Relaxed crystal structures

Mg2GaPN4 (Pmn21), relaxed in HSE06:
{"group": "Pmn2_1", "cell": {"a": 6.137, "b": 5.628, "c": 5.072}, "sites": [["Mg", "4b", 0.2479, 0.171, 0], ["Ga", "2a", 0, 0.3549, 0.4934], ["P", "2a", 0, 0.6647, 0.9907], ["N", "2a", 0, 0.3931, 0.1115], ["N", "2a", 0, 0.6557, 0.6677], ["N", "4b", 0.2225, 0.8123, 0.0887]]}

Ca2AlPN4 (Pmmn), relaxed in HSE06:
{"group": "Pmmn", "origin": 2, "cell": {"a": 5.447, "b": 6.227, "c": 5.747}, "sites": [["Ca", "4e", 0.25, 0.0007, 0.2492], ["Al", "2a", 0.25, 0.25, 0.8127], ["P", "2b", 0.25, 0.75, 0.8147], ["N", "4e", 0.25, 0.5247, 0.6607], ["N", "4f", 0.5119, 0.25, 0.0118]]}

Ca2AlPN4 (P21/m), relaxed in HSE06:
{"group": "P2_1/m", "cell": {"a": 6.08, "b": 5.453, "c": 5.736, "beta": 105.12}, "sites": [["Ca", "2e", 0.0702, 0.25, 0.2783], ["Ca", "2e", 0.5664, 0.25, 0.2742], ["Al", "2e", 0.2044, 0.25, 0.8167], ["P", "2e", 0.702, 0.25, 0.8059], ["N", "2e", 0.4306, 0.25, 0.6386], ["N", "2e", 0.8891, 0.25, 0.6322], ["N", "4f", 0.2519, 0.5121, 0.0196]]}

Mg2InPN4 (Pmn21), relaxed in HSE06:
{"group": "Pmn2_1", "cell": {"a": 6.414, "b": 5.659, "c": 5.222}, "sites": [["Mg", "4b", 0.2472, 0.169, 0], ["In", "2a", 0, 0.353, 0.4982], ["P", "2a", 0, 0.676, 0.9928], ["N", "2a", 0, 0.3947, 0.0844], ["N", "2a", 0, 0.6888, 0.678], ["N", "4b", 0.2085, 0.8182, 0.1036]]}

Ca2GaPN4 (Pmn21), relaxed in HSE06:
{"group": "Pmn2_1", "cell": {"a": 6.348, "b": 6.272, "c": 5.277}, "sites": [["Ca", "4b", 0.2476, 0.1832, 0], ["Ga", "2a", 0, 0.3598, 0.4792], ["P", "2a", 0, 0.6568, 0.9745], ["N", "2a", 0, 0.4287, 0.1242], ["N", "2a", 0, 0.612, 0.6707], ["N", "4b", 0.2192, 0.8034, 0.0376]]}

Mg2GaAsN4 (Pmn21), relaxed in HSE06:
{"group": "Pmn2_1", "cell": {"a": 6.311, "b": 5.74, "c": 5.182}, "sites": [["Mg", "4b", 0.2484, 0.1688, 0], ["Ga", "2a", 0, 0.3489, 0.4945], ["As", "2a", 0, 0.6615, 0.9922], ["N", "2a", 0, 0.3724, 0.1194], ["N", "2a", 0, 0.6545, 0.6478], ["N", "4b", 0.2353, 0.8172, 0.0956]]}

Mg2InSbN4 (Pmn21), relaxed in HSE06:
{"group": "Pmn2_1", "cell": {"a": 6.817, "b": 5.935, "c": 5.472}, "sites": [["Mg", "4b", 0.2491, 0.167, 0], ["In", "2a", 0, 0.3356, 0.4989], ["Sb", "2a", 0, 0.67, 0.9954], ["N", "2a", 0, 0.3504, 0.1029], ["N", "2a", 0, 0.6771, 0.6329], ["N", "4b", 0.2355, 0.8325, 0.1163]]}
